Relaxed structures from a DFT study of Cu on Mo's site in free-standing monolayer 2H-MoTe2

They can include metastable forms and reference structures, such as a clean host or a free molecule. Learned potentials proposed many of the starting structures, and made any amorphous part.

A slab (CuMo35Te72, charge +2, net moment 3 μB), relaxed in r2SCAN+rVV10:
108
Lattice="21.2375 0 0 -10.6187 18.3922 0 0 0 20" pbc="T T F"
Te -1.762 5.175 8.135
Te 1.779 5.172 8.136
Te -7.018 14.28 8.135
Te 7.038 14.283 8.137
Te -5.25 17.348 8.136
Te 5.269 17.347 8.137
Te 7.1 2.045 8.211
Te 14.155 2.045 8.211
Te 3.574 2.064 8.191
Te 10.628 2.055 8.19
Te 17.681 2.064 8.194
Te 5.321 5.127 8.211
Te 8.859 5.116 8.204
Te 12.396 5.115 8.204
Te 15.934 5.127 8.211
Te -3.539 8.188 8.203
Te 0.009 8.185 8.227
Te 3.557 8.188 8.203
Te 7.093 8.177 8.19
Te 10.627 8.178 8.204
Te 14.162 8.177 8.19
Te -5.298 11.234 8.203
Te -1.757 11.248 8.194
Te 1.776 11.248 8.195
Te 5.317 11.235 8.204
Te 8.848 11.237 8.211
Te 12.407 11.237 8.211
Te -3.527 14.309 8.227
Te 0.009 14.307 8.194
Te 3.545 14.309 8.227
Te 10.628 14.281 8.194
Te -1.749 17.38 8.203
Te 1.769 17.38 8.204
Te 0.005 2.093 8.395
Te -8.805 17.351 8.397
Te 8.827 17.359 8.4
Cu 0.02 0.016 10.001
Mo 3.757 0.026 10
Mo 10.628 0.026 10
Mo 17.498 0.025 10.001
Mo 5.329 3.077 10
Mo 8.87 3.066 10
Mo 12.385 3.067 10
Mo 15.926 3.077 10
Mo 1.9 3.24 10
Mo 19.355 3.246 10
Mo -3.501 6.139 10
Mo 0.01 6.092 10
Mo 3.518 6.139 10
Mo 7.09 6.149 10
Mo 10.627 6.136 10
Mo 14.165 6.149 10
Mo -1.777 9.215 10
Mo 1.795 9.215 10
Mo 5.336 9.192 10
Mo 8.847 9.193 10
Mo 12.408 9.193 10
Mo 15.92 9.192 10
Mo -3.528 12.246 10
Mo 3.545 12.247 10.001
Mo -7.052 12.292 10
Mo 0.009 12.267 10
Mo 7.072 12.293 10.001
Mo 10.627 12.255 10.001
Mo 8.77 15.143 10.001
Mo 12.489 15.138 10
Mo -1.741 15.34 10
Mo 1.759 15.34 10
Mo -5.34 15.356 10
Mo 5.357 15.355 10.001
Mo -3.543 18.371 10
Mo 3.562 18.371 10.001
Te 0.005 2.094 11.606
Te -8.804 17.351 11.604
Te 8.828 17.359 11.603
Te 7.1 2.045 11.789
Te 14.154 2.046 11.79
Te 3.574 2.064 11.808
Te 10.627 2.055 11.81
Te 17.681 2.065 11.808
Te 5.321 5.127 11.789
Te 8.859 5.115 11.796
Te 12.395 5.116 11.796
Te 15.934 5.128 11.789
Te -3.539 8.188 11.796
Te 0.009 8.184 11.773
Te 3.557 8.188 11.796
Te 7.093 8.177 11.81
Te 10.627 8.178 11.796
Te 14.162 8.177 11.81
Te -5.298 11.234 11.796
Te -1.757 11.248 11.805
Te 1.775 11.247 11.806
Te 5.316 11.235 11.797
Te 8.849 11.236 11.79
Te 12.407 11.236 11.789
Te -3.527 14.309 11.773
Te 0.009 14.307 11.806
Te 3.545 14.309 11.774
Te 10.629 14.281 11.808
Te -1.75 17.38 11.796
Te 1.768 17.38 11.797
Te -1.762 5.176 11.864
Te 1.779 5.172 11.863
Te -7.017 14.28 11.865
Te 7.038 14.282 11.865
Te -5.25 17.348 11.864
Te 5.268 17.347 11.865

A slab (CuMo35Te72, charge +2, net moment 1 μB), relaxed in r2SCAN+rVV10:
108
Lattice="21.2375 0 0 -10.6187 18.3922 0 0 0 20" pbc="T T F"
Te -1.761 5.174 8.134
Te 1.778 5.17 8.134
Te -7.018 14.279 8.137
Te 7.038 14.282 8.135
Te -5.249 17.346 8.137
Te 5.267 17.346 8.134
Te 7.102 2.043 8.21
Te 14.153 2.044 8.212
Te 3.575 2.063 8.191
Te 10.627 2.054 8.19
Te 17.678 2.065 8.191
Te 5.321 5.125 8.213
Te 8.859 5.114 8.204
Te 12.395 5.115 8.204
Te 15.934 5.128 8.213
Te -3.538 8.188 8.202
Te 0.01 8.182 8.229
Te 3.558 8.186 8.204
Te 7.094 8.176 8.189
Te 10.628 8.177 8.204
Te 14.162 8.176 8.19
Te -5.296 11.232 8.204
Te -1.755 11.246 8.194
Te 1.776 11.246 8.194
Te 5.317 11.233 8.204
Te 8.849 11.236 8.212
Te 12.409 11.235 8.211
Te -3.525 14.307 8.226
Te 0.01 14.304 8.194
Te 3.546 14.308 8.228
Te 10.628 14.278 8.191
Te -1.749 17.377 8.203
Te 1.768 17.377 8.203
Te 0.005 2.089 8.401
Te -8.807 17.355 8.401
Te 8.823 17.358 8.401
Cu 0.009 0.006 10
Mo 3.758 0.026 10
Mo 10.629 0.023 10
Mo 17.491 0.028 10
Mo 5.33 3.073 10
Mo 8.87 3.065 10
Mo 12.384 3.066 10
Mo 15.926 3.075 10
Mo 1.906 3.242 10
Mo 19.346 3.246 10
Mo -3.499 6.14 10
Mo 0.009 6.085 10
Mo 3.516 6.137 10
Mo 7.091 6.149 10
Mo 10.628 6.135 10
Mo 14.163 6.149 10
Mo -1.778 9.214 10
Mo 1.797 9.214 10
Mo 5.337 9.19 10
Mo 8.847 9.191 10
Mo 12.408 9.193 10
Mo 15.921 9.19 10
Mo -3.525 12.245 10
Mo 3.546 12.244 10
Mo -7.051 12.289 10
Mo 0.011 12.265 10
Mo 7.071 12.293 10
Mo 10.631 12.254 10
Mo 8.772 15.136 10
Mo 12.484 15.138 10
Mo -1.74 15.338 10
Mo 1.759 15.339 10
Mo -5.337 15.353 10
Mo 5.36 15.356 10
Mo -3.541 18.369 10
Mo 3.56 18.368 10
Te 0.005 2.089 11.598
Te -8.807 17.354 11.598
Te 8.823 17.358 11.599
Te 7.102 2.043 11.79
Te 14.153 2.044 11.788
Te 3.575 2.063 11.809
Te 10.627 2.054 11.81
Te 17.678 2.065 11.809
Te 5.321 5.125 11.787
Te 8.859 5.114 11.796
Te 12.395 5.115 11.797
Te 15.934 5.128 11.788
Te -3.538 8.187 11.798
Te 0.01 8.182 11.771
Te 3.558 8.186 11.797
Te 7.094 8.176 11.811
Te 10.628 8.177 11.796
Te 14.162 8.176 11.81
Te -5.296 11.233 11.797
Te -1.755 11.246 11.806
Te 1.776 11.246 11.807
Te 5.317 11.233 11.796
Te 8.849 11.236 11.788
Te 12.409 11.235 11.79
Te -3.525 14.307 11.774
Te 0.01 14.304 11.806
Te 3.546 14.308 11.772
Te 10.628 14.278 11.809
Te -1.749 17.377 11.797
Te 1.768 17.377 11.797
Te -1.761 5.173 11.866
Te 1.778 5.17 11.866
Te -7.018 14.279 11.863
Te 7.038 14.282 11.865
Te -5.249 17.346 11.863
Te 5.267 17.346 11.866

A slab (CuMo35Te72, charge +2, net moment 3 μB), relaxed in r2SCAN+rVV10:
108
Lattice="21.2375 0 0 -10.6187 18.3922 0 0 0 20" pbc="T T F"
Te -1.768 5.168 8.136
Te 1.772 5.168 8.136
Te -7.027 14.276 8.135
Te 7.03 14.277 8.136
Te -5.257 17.342 8.136
Te 5.259 17.342 8.136
Te 7.093 2.041 8.211
Te 14.148 2.04 8.211
Te 3.567 2.059 8.192
Te 10.62 2.05 8.189
Te 17.674 2.06 8.192
Te 5.314 5.123 8.211
Te 8.852 5.111 8.204
Te 12.389 5.111 8.204
Te 15.927 5.123 8.211
Te -3.546 8.183 8.203
Te 0.001 8.179 8.227
Te 3.55 8.183 8.203
Te 7.086 8.172 8.19
Te 10.62 8.174 8.204
Te 14.155 8.172 8.19
Te -5.305 11.23 8.203
Te -1.764 11.243 8.194
Te 1.767 11.243 8.194
Te 5.308 11.229 8.203
Te 8.841 11.232 8.211
Te 12.4 11.232 8.211
Te -3.535 14.304 8.227
Te 0.001 14.301 8.194
Te 3.538 14.304 8.227
Te 10.62 14.276 8.192
Te -1.757 17.375 8.203
Te 1.76 17.374 8.203
Te 0.002 2.086 8.397
Te -8.813 17.349 8.399
Te 8.814 17.351 8.399
Cu 0.001 0.005 10
Mo 3.752 0.021 10
Mo 10.62 0.021 10
Mo 17.487 0.022 10
Mo 5.321 3.073 10
Mo 8.863 3.062 10
Mo 12.377 3.062 10
Mo 15.919 3.073 10
Mo 1.895 3.239 10
Mo 19.347 3.238 10
Mo -3.508 6.134 10
Mo 0.002 6.085 10
Mo 3.511 6.134 10
Mo 7.083 6.145 10
Mo 10.62 6.132 10
Mo 14.158 6.145 10
Mo -1.785 9.211 10
Mo 1.788 9.211 10
Mo 5.328 9.187 10
Mo 8.84 9.188 10
Mo 12.401 9.188 10
Mo 15.912 9.187 10
Mo -3.534 12.241 10
Mo 3.537 12.241 10
Mo -7.06 12.288 10
Mo 0.002 12.262 10
Mo 7.063 12.287 10
Mo 10.62 12.25 10
Mo 8.763 15.135 10.001
Mo 12.479 15.133 10
Mo -1.748 15.335 10
Mo 1.751 15.335 10
Mo -5.348 15.351 10
Mo 5.35 15.351 10
Mo -3.551 18.365 10
Mo 3.553 18.364 10
Te 0.002 2.087 11.604
Te -8.813 17.349 11.601
Te 8.814 17.351 11.602
Te 7.093 2.041 11.788
Te 14.147 2.041 11.788
Te 3.567 2.059 11.808
Te 10.62 2.05 11.81
Te 17.673 2.06 11.808
Te 5.314 5.123 11.789
Te 8.852 5.111 11.796
Te 12.388 5.111 11.796
Te 15.927 5.123 11.789
Te -3.546 8.183 11.796
Te 0.001 8.179 11.772
Te 3.55 8.183 11.796
Te 7.086 8.172 11.81
Te 10.62 8.173 11.796
Te 14.155 8.172 11.81
Te -5.305 11.229 11.796
Te -1.764 11.243 11.806
Te 1.767 11.243 11.806
Te 5.308 11.229 11.796
Te 8.841 11.232 11.789
Te 12.4 11.232 11.789
Te -3.535 14.304 11.772
Te 0.001 14.301 11.806
Te 3.537 14.304 11.772
Te 10.62 14.276 11.809
Te -1.757 17.375 11.796
Te 1.76 17.374 11.797
Te -1.768 5.168 11.864
Te 1.772 5.168 11.865
Te -7.027 14.276 11.865
Te 7.03 14.276 11.864
Te -5.257 17.342 11.864
Te 5.259 17.342 11.865

A slab (CuMo35Te72, charge +2, net moment 1 μB), relaxed in r2SCAN+rVV10:
108
Lattice="21.2375 0 0 -10.6187 18.3922 0 0 0 20" pbc="T T F"
Te 3.575 2.063 8.138
Te -1.768 5.159 8.117
Te 1.794 5.19 8.108
Te -7.033 14.281 8.115
Te -5.224 17.35 8.107
Te 7.11 2.048 8.174
Te 10.632 2.049 8.183
Te 14.151 2.03 8.205
Te 17.676 2.02 8.195
Te 0 2.185 8.183
Te 5.329 5.132 8.175
Te 8.862 5.116 8.183
Te 12.393 5.108 8.194
Te 15.928 5.1 8.204
Te -3.546 8.178 8.187
Te 0.005 8.19 8.196
Te 3.557 8.194 8.183
Te 7.091 8.182 8.183
Te 10.621 8.178 8.194
Te 14.155 8.172 8.171
Te -5.309 11.231 8.187
Te -1.761 11.244 8.176
Te 5.315 11.243 8.207
Te 8.834 11.239 8.205
Te 12.381 11.243 8.204
Te 1.777 11.251 8.189
Te -3.522 14.3 8.195
Te 0.014 14.304 8.189
Te 3.554 14.313 8.235
Te 7.058 14.301 8.194
Te 10.588 14.298 8.195
Te -8.723 17.297 8.182
Te -1.742 17.374 8.183
Te 1.776 17.372 8.206
Te 5.297 17.353 8.195
Te 8.97 17.439 8.573
Cu 0.533 0.304 9.812
Mo 1.832 3.201 9.922
Mo -6.928 18.377 9.922
Mo 10.622 0.018 9.992
Mo 15.92 3.048 10.001
Mo 5.328 3.075 9.952
Mo 8.865 3.068 9.98
Mo 12.389 3.062 9.995
Mo 19.363 3.187 9.961
Mo -3.504 6.122 9.978
Mo 0.01 6.099 9.962
Mo 3.533 6.136 9.969
Mo 7.091 6.142 9.98
Mo 10.623 6.133 9.987
Mo 14.161 6.147 9.986
Mo -1.779 9.209 9.979
Mo 1.788 9.207 9.982
Mo 5.326 9.188 9.992
Mo 8.846 9.197 9.995
Mo 12.405 9.19 9.986
Mo 15.911 9.185 9.982
Mo -3.532 12.246 9.979
Mo 3.539 12.249 10.004
Mo -7.069 12.296 9.978
Mo -0.001 12.26 9.989
Mo 7.073 12.271 10.015
Mo 10.599 12.262 10.001
Mo 12.445 15.174 9.96
Mo -1.75 15.336 9.982
Mo 1.759 15.332 10.004
Mo 5.342 15.344 10.037
Mo -5.331 15.35 9.962
Mo -3.536 18.383 9.969
Mo 3.545 18.38 10.015
Mo 17.536 0.016 10.069
Mo 8.78 15.178 10.069
Te -0.009 2.042 11.601
Te -8.85 17.361 11.601
Te 3.546 2.046 11.72
Te 7.085 2.049 11.761
Te 14.145 2.048 11.802
Te 10.617 2.054 11.795
Te 17.695 2.083 11.821
Te -1.749 5.148 11.814
Te 1.78 5.137 11.796
Te 5.317 5.11 11.761
Te 8.854 5.111 11.781
Te 12.393 5.116 11.785
Te 15.932 5.12 11.772
Te -3.542 8.175 11.773
Te 0.004 8.171 11.753
Te 3.547 8.171 11.779
Te 7.087 8.166 11.795
Te 10.627 8.174 11.784
Te 14.16 8.175 11.798
Te -5.309 11.236 11.773
Te -1.77 11.239 11.789
Te 1.762 11.235 11.795
Te 5.303 11.219 11.8
Te 8.846 11.225 11.803
Te 12.4 11.238 11.772
Te -7.033 14.302 11.814
Te -3.539 14.308 11.753
Te -0.007 14.299 11.795
Te 3.526 14.297 11.796
Te 10.652 14.283 11.82
Te 8.683 17.273 11.835
Te -5.278 17.364 11.796
Te -1.767 17.377 11.779
Te 1.75 17.374 11.801
Te 7.028 14.25 11.893
Te 5.238 17.353 11.892

A slab (CuMo35Te72, net moment 1 μB), relaxed in r2SCAN+rVV10:
108
Lattice="21.2375 0 0 -10.6187 18.3922 0 0 0 20" pbc="T T F"
Te 3.602 2.08 8.136
Te -1.762 5.175 8.108
Te 1.794 5.17 8.143
Te -7.019 14.279 8.108
Te -5.245 17.362 8.143
Te 7.114 2.048 8.185
Te 10.636 2.047 8.187
Te 14.165 2.024 8.206
Te 17.712 1.999 8.242
Te 0.013 2.155 8.194
Te 5.331 5.137 8.185
Te 8.867 5.12 8.185
Te 12.403 5.108 8.198
Te 15.94 5.101 8.198
Te -3.542 8.18 8.193
Te 0.007 8.192 8.195
Te 3.55 8.197 8.177
Te 7.09 8.188 8.187
Te 10.625 8.188 8.198
Te 14.16 8.175 8.18
Te -5.306 11.235 8.193
Te -1.766 11.242 8.178
Te 1.764 11.245 8.188
Te 5.298 11.234 8.2
Te 8.835 11.256 8.206
Te 12.388 11.254 8.198
Te -3.521 14.303 8.195
Te 0.002 14.298 8.188
Te 3.525 14.297 8.227
Te 7.007 14.28 8.164
Te 10.587 14.34 8.242
Te -8.746 17.326 8.194
Te 5.251 17.321 8.164
Te -1.745 17.369 8.177
Te 1.759 17.364 8.2
Te 8.893 17.396 8.552
Mo 3.681 0.047 9.94
Cu 0.731 0.422 9.861
Mo 1.881 3.165 9.94
Mo 10.615 0.006 9.988
Mo 5.336 3.081 9.962
Mo 8.875 3.076 9.98
Mo 12.398 3.057 9.991
Mo 15.924 3.064 9.995
Mo -1.797 3.239 9.963
Mo -3.503 6.125 9.98
Mo -0.005 6.121 9.967
Mo 7.101 6.148 9.98
Mo 10.63 6.138 9.985
Mo 14.174 6.145 9.986
Mo 3.54 6.166 9.972
Mo -1.773 9.212 9.98
Mo 1.786 9.208 9.982
Mo 5.313 9.19 9.988
Mo 8.846 9.209 9.991
Mo 12.408 9.203 9.986
Mo 15.918 9.191 9.983
Mo 3.524 12.24 9.999
Mo -7.066 12.296 9.98
Mo -3.528 12.252 9.98
Mo -0.008 12.257 9.988
Mo 7.044 12.27 10.005
Mo 10.616 12.259 9.995
Mo -8.712 15.217 9.963
Mo 8.68 15.169 10.047
Mo -5.32 15.328 9.967
Mo -1.752 15.335 9.982
Mo 1.744 15.324 9.999
Mo 5.304 15.324 10.026
Mo 6.858 18.326 10.047
Mo -3.509 18.376 9.973
Mo 3.529 18.359 10.005
Te 0.004 2.053 11.631
Te -8.839 17.37 11.631
Te 7.098 2.048 11.758
Te 14.161 2.036 11.788
Te 17.727 2.046 11.761
Te 3.581 2.068 11.757
Te 10.625 2.05 11.786
Te 1.785 5.134 11.777
Te 5.322 5.123 11.758
Te 8.862 5.117 11.778
Te 12.402 5.113 11.776
Te 15.943 5.114 11.775
Te -1.748 5.163 11.831
Te -3.539 8.178 11.77
Te 0.007 8.177 11.758
Te 3.543 8.18 11.786
Te 7.088 8.177 11.786
Te 10.628 8.184 11.776
Te 14.163 8.177 11.79
Te -5.306 11.239 11.77
Te -1.772 11.238 11.788
Te 1.754 11.233 11.792
Te 5.291 11.216 11.794
Te 8.844 11.247 11.788
Te 12.4 11.251 11.775
Te -7.021 14.297 11.831
Te -3.534 14.31 11.758
Te -0.014 14.295 11.792
Te 3.503 14.285 11.79
Te 10.635 14.33 11.76
Te 8.685 17.276 11.78
Te -5.28 17.371 11.777
Te -1.763 17.371 11.786
Te 1.74 17.366 11.794
Te 6.988 14.241 11.892
Te 5.208 17.324 11.892

A slab (CuMo35Te72, net moment 3 μB), relaxed in r2SCAN+rVV10:
108
Lattice="21.2375 0 0 -10.6187 18.3922 0 0 0 20" pbc="T T F"
Te -7.038 14.298 8.135
Te 7.009 14.251 8.148
Te 7.097 2.038 8.221
Te 10.631 2.046 8.2
Te 14.167 2.035 8.208
Te 17.719 2.033 8.209
Te 3.582 2.076 8.197
Te -1.754 5.144 8.164
Te 5.318 5.133 8.216
Te 8.859 5.111 8.205
Te 12.4 5.107 8.208
Te 15.943 5.106 8.213
Te 1.788 5.179 8.157
Te -3.539 8.178 8.206
Te 0.002 8.186 8.222
Te 3.545 8.198 8.194
Te 7.086 8.179 8.201
Te 10.626 8.177 8.21
Te 14.163 8.171 8.196
Te -5.31 11.237 8.21
Te -1.771 11.244 8.195
Te 1.759 11.245 8.198
Te 5.294 11.227 8.201
Te 8.84 11.237 8.207
Te 12.397 11.246 8.215
Te -3.539 14.31 8.228
Te -0.004 14.301 8.198
Te 3.52 14.296 8.214
Te 10.61 14.307 8.223
Te 5.262 17.337 8.167
Te -5.27 17.352 8.151
Te -1.755 17.371 8.199
Te 1.76 17.367 8.203
Te 0.061 2.08 8.328
Te 8.774 17.288 8.284
Te -8.867 17.413 8.401
Mo 3.733 0.041 10
Mo 10.622 0.005 10
Mo 5.331 3.084 10
Mo 8.874 3.067 10
Mo 12.4 3.058 10
Mo 15.94 3.054 9.999
Mo -1.808 3.177 10
Mo 1.895 3.228 10.001
Mo -3.509 6.133 10
Mo 0.006 6.118 10
Mo 7.096 6.146 10
Mo 10.628 6.13 10
Mo 14.17 6.137 10
Mo 3.527 6.179 10
Mo -1.779 9.214 10
Mo 1.785 9.214 10
Mo 5.312 9.195 10
Mo 8.847 9.199 10
Mo 12.407 9.194 10
Mo 15.921 9.188 10
Mo -3.533 12.247 10
Mo 3.527 12.248 9.999
Mo -7.064 12.302 10
Mo -0.008 12.262 10
Mo 7.049 12.257 9.999
Mo 10.611 12.251 10
Mo -8.742 15.189 10
Mo 8.715 15.176 9.999
Mo -5.346 15.343 10
Mo -1.749 15.338 10
Mo 1.752 15.326 10
Mo 5.309 15.314 9.999
Mo -3.531 18.352 10
Mo 3.535 18.371 9.999
Mo 6.941 18.37 9.999
Cu 10.548 18.384 10.001
Te -8.866 17.413 11.6
Te 0.062 2.082 11.674
Te 8.776 17.289 11.712
Te 7.098 2.038 11.78
Te 10.631 2.046 11.799
Te 14.167 2.035 11.791
Te 17.718 2.032 11.79
Te 3.582 2.076 11.804
Te -1.754 5.145 11.836
Te 5.318 5.133 11.784
Te 8.859 5.111 11.795
Te 12.4 5.107 11.791
Te 15.943 5.106 11.786
Te 1.788 5.18 11.843
Te -3.539 8.178 11.793
Te 0.002 8.186 11.778
Te 3.545 8.199 11.805
Te 7.086 8.179 11.798
Te 10.626 8.177 11.789
Te 14.163 8.171 11.803
Te -5.31 11.237 11.789
Te -1.771 11.244 11.805
Te 1.759 11.245 11.801
Te 5.294 11.228 11.798
Te 8.84 11.237 11.792
Te 12.397 11.246 11.784
Te -3.538 14.309 11.771
Te -0.004 14.301 11.802
Te 3.52 14.296 11.785
Te 10.609 14.307 11.776
Te 5.263 17.338 11.832
Te -5.269 17.352 11.85
Te -1.755 17.371 11.801
Te 1.761 17.367 11.797
Te -7.038 14.298 11.865
Te 7.009 14.252 11.85

A slab (CuMo35Te72, net moment 5 μB), relaxed in r2SCAN+rVV10:
108
Lattice="21.2375 0 0 -10.6187 18.3922 0 0 0 20" pbc="T T F"
Te 3.537 2.042 8.212
Te 7.083 2.04 8.209
Te 10.62 2.046 8.201
Te 14.156 2.04 8.211
Te 17.7 2.042 8.211
Te 5.307 5.114 8.21
Te 8.849 5.109 8.208
Te 12.39 5.109 8.207
Te 15.931 5.114 8.21
Te -1.772 5.154 8.168
Te 1.773 5.157 8.165
Te -3.542 8.184 8.202
Te 0 8.184 8.217
Te 3.544 8.185 8.203
Te 7.081 8.174 8.201
Te 10.619 8.176 8.207
Te 14.157 8.174 8.201
Te -5.302 11.232 8.202
Te -1.765 11.242 8.2
Te 1.767 11.242 8.2
Te 5.303 11.233 8.203
Te 8.844 11.24 8.211
Te 12.394 11.241 8.211
Te -7.041 14.281 8.168
Te -3.531 14.301 8.217
Te 0.001 14.301 8.2
Te 3.533 14.301 8.218
Te 7.042 14.28 8.17
Te 10.618 14.308 8.211
Te -5.265 17.35 8.165
Te -1.758 17.369 8.203
Te 1.761 17.369 8.203
Te 5.268 17.351 8.17
Te 0.002 2.091 8.279
Te -8.804 17.347 8.276
Te 8.802 17.344 8.273
Mo 10.62 0.007 10
Mo 5.314 3.069 10
Mo 8.854 3.062 10
Mo 12.384 3.063 10
Mo 15.926 3.067 10.001
Mo -1.827 3.183 10
Mo 1.826 3.191 10
Mo -3.526 6.148 10
Mo 0.001 6.122 10
Mo 3.527 6.147 10
Mo 7.078 6.138 10
Mo 10.619 6.132 10
Mo 14.16 6.137 10
Mo -1.778 9.208 10
Mo 1.778 9.209 10
Mo 5.315 9.194 10.001
Mo 8.844 9.194 10.001
Mo 12.394 9.195 10
Mo 15.924 9.194 10
Mo -3.533 12.249 10
Mo 3.534 12.249 10.001
Mo -7.058 12.264 10
Mo 0.001 12.262 10
Mo 7.06 12.264 10.001
Mo 10.62 12.259 10.001
Mo -8.775 15.219 10
Mo 8.776 15.22 10.002
Mo -5.316 15.333 10
Mo -1.755 15.329 10
Mo 1.757 15.329 10.001
Mo 5.317 15.331 10.002
Mo -6.943 18.378 10
Mo -3.531 18.374 10
Mo 3.532 18.375 10.001
Mo 6.95 18.382 10.001
Cu 10.61 18.383 10
Te 0.002 2.091 11.722
Te -8.805 17.348 11.723
Te 8.803 17.344 11.73
Te 3.537 2.042 11.787
Te 7.082 2.04 11.79
Te 10.619 2.046 11.799
Te 14.156 2.041 11.791
Te 17.7 2.043 11.791
Te 5.307 5.114 11.79
Te 8.849 5.109 11.792
Te 12.39 5.11 11.793
Te 15.931 5.114 11.79
Te -1.772 5.154 11.832
Te 1.773 5.157 11.835
Te -3.542 8.184 11.798
Te 0 8.183 11.783
Te 3.543 8.184 11.797
Te 7.081 8.174 11.8
Te 10.62 8.176 11.793
Te 14.158 8.174 11.799
Te -5.302 11.232 11.798
Te -1.765 11.242 11.801
Te 1.766 11.242 11.801
Te 5.303 11.232 11.799
Te 8.845 11.24 11.791
Te 12.395 11.24 11.79
Te -7.041 14.281 11.832
Te -3.531 14.301 11.783
Te 0 14.302 11.801
Te 3.532 14.301 11.785
Te 7.041 14.28 11.833
Te 10.619 14.307 11.791
Te -5.266 17.35 11.834
Te -1.759 17.369 11.797
Te 1.76 17.369 11.798
Te 5.268 17.351 11.833

A slab (CuMo35Te72, net moment 1 μB), relaxed in r2SCAN+rVV10:
108
Lattice="21.2375 0 0 -10.6187 18.3922 0 0 0 20" pbc="T T F"
Te 17.659 2.069 8.042
Te 0.004 2.226 8.021
Te -1.784 5.205 8.028
Te 1.785 5.169 8.045
Te 5.214 17.334 8.034
Te 8.702 17.289 8.039
Te 10.6 2.041 8.136
Te 14.123 2.04 8.104
Te 8.842 5.104 8.147
Te 12.374 5.116 8.129
Te 15.913 5.14 8.103
Te -3.549 8.204 8.116
Te 0.007 8.199 8.128
Te 3.555 8.178 8.134
Te 7.087 8.169 8.135
Te 10.619 8.182 8.147
Te 14.149 8.193 8.132
Te -5.3 11.249 8.149
Te 1.772 11.24 8.123
Te 5.314 11.225 8.135
Te -1.766 11.252 8.134
Te -0.007 14.297 8.137
Te 3.522 14.288 8.128
Te 7.038 14.265 8.057
Te 1.74 17.363 8.12
Te 3.556 1.966 8.182
Te 7.078 2.023 8.165
Te 5.308 5.089 8.155
Te 8.866 11.249 8.154
Te 12.401 11.254 8.163
Te -7.053 14.318 8.189
Te -3.538 14.305 8.181
Te 10.689 14.333 8.191
Te -5.293 17.341 8.186
Te -1.768 17.357 8.151
Te -8.959 17.445 8.489
Cu 20.675 0.324 9.609
Mo -1.823 3.199 9.813
Mo 6.943 18.374 9.808
Mo 10.622 0 9.935
Mo 8.848 3.062 9.945
Mo 12.379 3.064 9.916
Mo 15.912 3.074 9.865
Mo 1.846 3.205 9.878
Mo -3.527 6.147 9.893
Mo 0 6.114 9.885
Mo 3.514 6.13 9.924
Mo 7.075 6.137 9.939
Mo 10.614 6.133 9.935
Mo 14.153 6.142 9.914
Mo -5.31 9.194 9.931
Mo -1.776 9.204 9.919
Mo 1.785 9.206 9.922
Mo 5.323 9.188 9.932
Mo 8.842 9.197 9.939
Mo 12.391 9.2 9.943
Mo 3.539 12.246 9.923
Mo 0.013 12.253 9.933
Mo 7.07 12.28 9.925
Mo 8.772 15.212 9.888
Mo 1.763 15.327 9.922
Mo 5.319 15.332 9.89
Mo 3.531 18.375 9.897
Mo 5.31 3.053 9.958
Mo -3.522 12.246 9.952
Mo -7.048 12.251 9.964
Mo 10.628 12.267 9.961
Mo -5.288 15.317 10.006
Mo -1.746 15.32 9.954
Mo -3.509 18.367 9.967
Mo -8.756 15.243 10.069
Mo -6.953 18.348 10.056
Te 0.012 1.957 11.448
Te 8.924 17.405 11.47
Te 17.71 2.038 11.607
Te 7.087 2.039 11.748
Te 10.628 2.046 11.73
Te 14.17 2.043 11.684
Te 3.516 2.056 11.748
Te -1.767 5.117 11.699
Te 1.744 5.14 11.744
Te 5.297 5.116 11.726
Te 8.847 5.111 11.732
Te 12.394 5.107 11.715
Te 15.935 5.101 11.68
Te -3.535 8.164 11.712
Te 0.001 8.164 11.688
Te 3.543 8.173 11.72
Te 7.081 8.173 11.739
Te 10.617 8.175 11.731
Te 14.161 8.166 11.727
Te -5.284 11.213 11.748
Te -1.748 11.224 11.735
Te 1.78 11.233 11.73
Te 5.312 11.238 11.72
Te 8.837 11.245 11.729
Te 12.397 11.235 11.748
Te 0.025 14.292 11.736
Te 3.549 14.308 11.695
Te 7.04 14.31 11.741
Te 1.782 17.371 11.716
Te 5.311 17.366 11.698
Te -7.002 14.236 11.836
Te -3.494 14.278 11.761
Te 10.59 14.316 11.76
Te -5.212 17.339 11.837
Te -1.732 17.36 11.754
Te -8.608 17.235 11.979
